Relaxed crystal structures

Y2Ti3O9 (Pnma), relaxed in HSE06:
{"group": "Pnma", "cell": {"a": 16.328, "b": 7.588, "c": 5.252}, "sites": [["Y", "4c", 0.0169, 0.25, 0.4901], ["Y", "4c", 0.1856, 0.25, 0.0171], ["Ti", "4a", 0, 0, 0], ["Ti", "8d", 0.1665, 0.5078, 0.5048], ["O", "4c", 0.1547, 0.25, 0.6026], ["O", "4c", 0.3294, 0.25, 0.9396], ["O", "4c", 0.4927, 0.25, 0.5869], ["O", "8d", 0.0624, 0.5307, 0.687], ["O", "8d", 0.0953, 0.0657, 0.2093], ["O", "8d", 0.2427, 0.5335, 0.7696]]}

NaNdTiO4 (P4/nmm), relaxed in HSE06:
{"group": "P4/nmm", "origin": 2, "cell": {"a": 3.718, "c": 13.003}, "sites": [["Na", "2c", 0.25, 0.25, 0.0819], ["Nd", "2c", 0.25, 0.25, 0.3914], ["Ti", "2c", 0.25, 0.25, 0.7719], ["O", "2c", 0.25, 0.25, 0.5703], ["O", "2c", 0.25, 0.25, 0.9054], ["O", "4f", 0.75, 0.25, 0.2652]]}

Na2TiGeO5 (P4/nmm), relaxed in HSE06:
{"group": "P4/nmm", "origin": 2, "cell": {"a": 6.642, "c": 5.173}, "sites": [["Na", "4d", 0, 0, 0], ["Ti", "2c", 0.25, 0.25, 0.4275], ["Ge", "2b", 0.75, 0.25, 0.5], ["O", "2c", 0.25, 0.25, 0.754], ["O", "8i", 0.25, 0.5338, 0.3067]]}

Na2Sm2Ti3O10 (I4/mmm), relaxed in HSE06:
{"group": "I4/mmm", "cell": {"a": 3.795, "c": 28.375}, "sites": [["Na", "4e", 0, 0, 0.2875], ["Sm", "4e", 0, 0, 0.4246], ["Ti", "2a", 0, 0, 0], ["Ti", "4e", 0, 0, 0.146], ["O", "4c", 0, 0.5, 0], ["O", "4e", 0, 0, 0.0672], ["O", "4e", 0, 0, 0.2071], ["O", "8g", 0, 0.5, 0.1308]]}

Sm2Bi2Ti3O12 (I4/mmm), relaxed in HSE06:
{"group": "I4/mmm", "cell": {"a": 3.782, "c": 32.687}, "sites": [["Sm", "4e", 0, 0, 0.4343], ["Bi", "4e", 0, 0, 0.2887], ["Ti", "2a", 0, 0, 0], ["Ti", "4e", 0, 0, 0.1267], ["O", "4c", 0, 0.5, 0], ["O", "4d", 0, 0.5, 0.25], ["O", "4e", 0, 0, 0.0585], ["O", "4e", 0, 0, 0.1808], ["O", "8g", 0, 0.5, 0.1134]]}

KLaTiO4 (P4/nmm), relaxed in HSE06:
{"group": "P4/nmm", "origin": 2, "cell": {"a": 3.826, "c": 13.534}, "sites": [["K", "2c", 0.25, 0.25, 0.093], ["La", "2c", 0.25, 0.25, 0.3952], ["Ti", "2c", 0.25, 0.25, 0.7574], ["O", "2c", 0.25, 0.25, 0.5685], ["O", "2c", 0.25, 0.25, 0.8851], ["O", "4f", 0.75, 0.25, 0.2734]]}

NaLaTiO4 (P4/nmm), relaxed in HSE06:
{"group": "P4/nmm", "origin": 2, "cell": {"a": 3.75, "c": 13.102}, "sites": [["Na", "2c", 0.25, 0.25, 0.0825], ["La", "2c", 0.25, 0.25, 0.3901], ["Ti", "2c", 0.25, 0.25, 0.7755], ["O", "2c", 0.25, 0.25, 0.5708], ["O", "2c", 0.25, 0.25, 0.9075], ["O", "4f", 0.75, 0.25, 0.2603]]}

ThTi2O6 (C2/c), relaxed in HSE06:
{"group": "C2/c", "cell": {"a": 10.808, "b": 8.568, "c": 5.177, "beta": 114.98}, "sites": [["Th", "4e", 0, 0.1911, 0.25], ["Ti", "8f", 0.2316, 0.4181, 0.9419], ["O", "8f", 0.1368, 0.0414, 0.6507], ["O", "8f", 0.1415, 0.2577, 0.0336], ["O", "8f", 0.1403, 0.4118, 0.5351]]}

BaTi2O5 (C2), relaxed in HSE06:
{"group": "C2", "cell": {"a": 16.852, "b": 3.913, "c": 9.49, "beta": 102.94}, "sites": [["Ba", "2a", 0, 0, 0], ["Ba", "4c", 0.1322, 0.9974, 0.486], ["Ti", "4c", 0.0383, 0.4698, 0.7091], ["Ti", "4c", 0.1664, 0.5056, 0.1966], ["Ti", "4c", 0.206, 0.5098, 0.8731], ["O", "2b", 0, 0.5106, 0.5], ["O", "4c", 0.0343, 0.0186, 0.7083], ["O", "4c", 0.0576, 0.5119, 0.21], ["O", "4c", 0.1082, 0.5051, 0.9247], ["O", "4c", 0.1521, 0.506, 0.6872], ["O", "4c", 0.1758, 0.0067, 0.1631], ["O", "4c", 0.21, 0.5031, 0.3771], ["O", "4c", 0.2357, 0.0074, 0.8995]]}

BaTiO3 (P63/mmc), relaxed in HSE06:
{"group": "P6_3/mmc", "cell": {"a": 5.708, "c": 13.905}, "sites": [["Ba", "2b", 0, 0, 0.25], ["Ba", "4f", "1/3", "2/3", 0.0973], ["Ti", "2a", 0, 0, 0], ["Ti", "4f", "1/3", "2/3", 0.6536], ["O", "6h", 0.5187, 0.0374, 0.25], ["O", "12k", 0.1651, 0.3302, 0.5806]]}

Tb2Ti2O7 (Fd-3m), relaxed in HSE06:
{"group": "Fd-3m", "origin": 2, "cell": {"a": 10.099}, "sites": [["Tb", "16c", 0, 0, 0], ["Ti", "16d", 0.5, 0.5, 0.5], ["O", "8a", 0.125, 0.125, 0.125], ["O", "48f", 0.4214, 0.125, 0.125]]}
